Relaxed structures from a DFT study of one Pd atom on free-standing monolayer 1H-MoTe2 with two Te vacancies, one in each face and as close as they can be

They can include metastable forms and reference structures, such as a clean host or a free molecule. Learned potentials proposed many of the starting structures, and made any amorphous part.

A slab (Mo21PdTe40), relaxed in r2SCAN+rVV10:
62
Lattice="15.928 3.0653 0 -10.6187 12.2614 0 0 0 18" pbc="T T F"
Te -1.751 3.048 7.094
Te 1.753 3.046 7.101
Te 8.836 3.06 7.149
Te 12.412 3.063 7.101
Te 3.538 6.144 7.149
Te -1.772 9.197 7.145
Te 8.858 9.19 7.149
Te -7.106 12.254 7.094
Te 3.543 12.288 7.094
Te 7.068 12.285 7.101
Te -3.534 6.143 7.151
Te 7.077 6.131 7.155
Te 1.754 9.197 7.151
Te -3.535 12.249 7.151
Te 5.279 3.047 7.346
Te -0.001 6.085 7.343
Te 10.648 6.116 7.346
Te -5.351 9.219 7.343
Te 5.305 9.231 7.346
Te 0.038 12.286 7.344
Pd -0.002 0.001 9.001
Mo 2.082 1.196 9
Mo -0.004 3.839 9
Mo 10.63 3.898 9
Mo 7.181 4.146 9
Mo -3.364 4.17 9
Mo 3.367 4.171 9
Mo 13.849 4.273 9
Mo -5.31 7.018 9
Mo 5.306 7.034 9
Mo -1.884 7.222 9
Mo 1.885 7.221 9
Mo 8.745 7.214 9
Mo -0.005 10.086 9
Mo -7.295 10.344 9
Mo -3.425 10.282 9
Mo 3.378 10.331 9
Mo 7.235 10.324 9
Mo 5.3 12.925 9
Mo -5.329 13.089 9
Mo -1.889 13.351 9
Mo 1.984 13.407 9
Te 5.279 3.047 10.654
Te -0.001 6.086 10.656
Te 10.648 6.116 10.654
Te -5.351 9.219 10.656
Te 5.305 9.231 10.654
Te 0.037 12.286 10.656
Te -3.534 6.143 10.849
Te 7.077 6.131 10.845
Te 1.754 9.197 10.849
Te -3.535 12.249 10.849
Te -1.752 3.048 10.906
Te 1.753 3.046 10.899
Te 8.835 3.06 10.851
Te 12.411 3.063 10.899
Te 3.538 6.145 10.851
Te -1.772 9.197 10.855
Te 8.858 9.19 10.851
Te -7.106 12.254 10.906
Te 3.543 12.288 10.906
Te 7.068 12.285 10.899

A slab (Mo21PdTe40), relaxed in r2SCAN+rVV10:
62
Lattice="15.928 3.0653 0 -10.6187 12.2614 0 0 0 18" pbc="T T F"
Te -1.702 2.923 7.056
Te 1.703 2.908 7.062
Te 5.303 3.053 7.051
Te 8.896 3.074 7.059
Te 12.557 3.088 7.062
Te -3.533 6.099 7.062
Te 0.003 6.099 7.052
Te 3.52 6.085 7.059
Te 7.077 6.131 7.055
Te 10.63 6.133 7.051
Te -5.342 9.208 7.052
Te -1.771 9.197 7.059
Te 1.792 9.22 7.062
Te 5.299 9.207 7.051
Te 8.816 9.234 7.059
Te -7.239 12.273 7.055
Te -3.574 12.271 7.062
Te 0.024 12.283 7.052
Te 3.627 12.394 7.056
Te 6.973 12.397 7.062
Mo 1.436 0.819 8.831
Mo 5.242 1.027 8.845
Mo 14.499 3.901 8.832
Mo 0.001 4.031 8.843
Mo 3.515 4.018 8.845
Mo 7.091 4.08 8.846
Mo 10.69 4.102 8.846
Mo -1.763 7.133 8.844
Mo 1.768 7.144 8.845
Mo 5.295 7.145 8.846
Mo 12.415 7.094 8.845
Mo -5.319 7.157 8.845
Mo 8.846 7.168 8.846
Mo -7.131 10.245 8.843
Mo -3.563 10.22 8.844
Mo 0.011 10.236 8.844
Mo 3.575 10.273 8.846
Mo 7.029 10.273 8.846
Mo -1.764 13.288 8.845
Mo 1.816 13.314 8.843
Mo 5.297 13.673 8.832
Te -1.7 2.908 10.609
Te 1.698 2.892 10.604
Te 5.303 3.053 10.64
Te 8.896 3.073 10.631
Te 12.574 3.092 10.604
Te -3.533 6.098 10.628
Te 0.003 6.098 10.635
Te 3.52 6.085 10.631
Te 7.077 6.131 10.637
Te 10.63 6.133 10.64
Te -5.342 9.209 10.635
Te -1.772 9.196 10.629
Te 1.792 9.221 10.628
Te 5.299 9.206 10.641
Te 8.816 9.234 10.631
Te -7.255 12.278 10.609
Te -3.574 12.271 10.628
Te 0.025 12.283 10.635
Te 3.639 12.405 10.61
Te 6.962 12.41 10.604
Pd -0.001 0 10.949

A slab (Mo21PdTe40), relaxed in r2SCAN+rVV10:
62
Lattice="15.928 3.0653 0 -10.6187 12.2614 0 0 0 18" pbc="T T F"
Te -1.68 3.091 7.072
Te 1.72 3.132 7.084
Te 8.963 9.149 7.108
Te 1.655 9.214 7.099
Te 3.46 12.32 7.118
Te 7.168 12.272 7.097
Te 5.289 3.105 7.181
Te 8.898 3.116 7.182
Te 12.656 3.148 7.213
Te -3.501 6.143 7.156
Te 10.677 6.126 7.185
Te -0.005 6.214 7.156
Te 3.549 6.204 7.171
Te 7.079 6.184 7.185
Te -5.34 9.224 7.221
Te -1.83 9.264 7.157
Te -3.635 12.329 7.174
Te -0.027 12.321 7.227
Te -7.357 12.352 7.208
Te 5.305 9.384 7.35
Pd 5.374 14.183 8.179
Mo 1.272 1.239 8.886
Mo 0.001 4.159 8.926
Mo 14.679 4.281 8.89
Mo 5.178 1.067 8.957
Mo -3.463 4.095 8.951
Mo 3.501 4.138 8.95
Mo 7.095 4.135 8.968
Mo 10.738 4.1 8.96
Mo -5.274 7.106 8.977
Mo -1.783 7.219 8.957
Mo 1.768 7.228 8.962
Mo 5.308 7.196 8.989
Mo 8.88 7.172 8.977
Mo -0.05 10.213 8.977
Mo 7.421 10.215 9.023
Mo -7.17 10.253 8.987
Mo -3.574 10.283 8.969
Mo 3.201 10.25 9.016
Mo -1.834 13.34 8.97
Mo 1.82 13.334 8.991
Mo 5.324 11.775 9.07
Te 5.273 3.101 10.736
Te 12.713 3.168 10.673
Te 10.702 6.119 10.742
Te -0.01 6.18 10.738
Te -5.327 9.219 10.73
Te 5.301 9.327 10.699
Te -0.043 12.315 10.727
Te -7.414 12.373 10.665
Te -1.649 3.059 10.783
Te 1.687 3.097 10.772
Te 8.904 3.119 10.751
Te -3.48 6.124 10.768
Te 3.526 6.17 10.762
Te 7.087 6.165 10.772
Te -1.836 9.247 10.777
Te -3.646 12.333 10.758
Te 8.997 9.119 10.876
Te 1.624 9.171 10.869
Te 7.218 12.223 10.928
Te 3.401 12.253 10.911
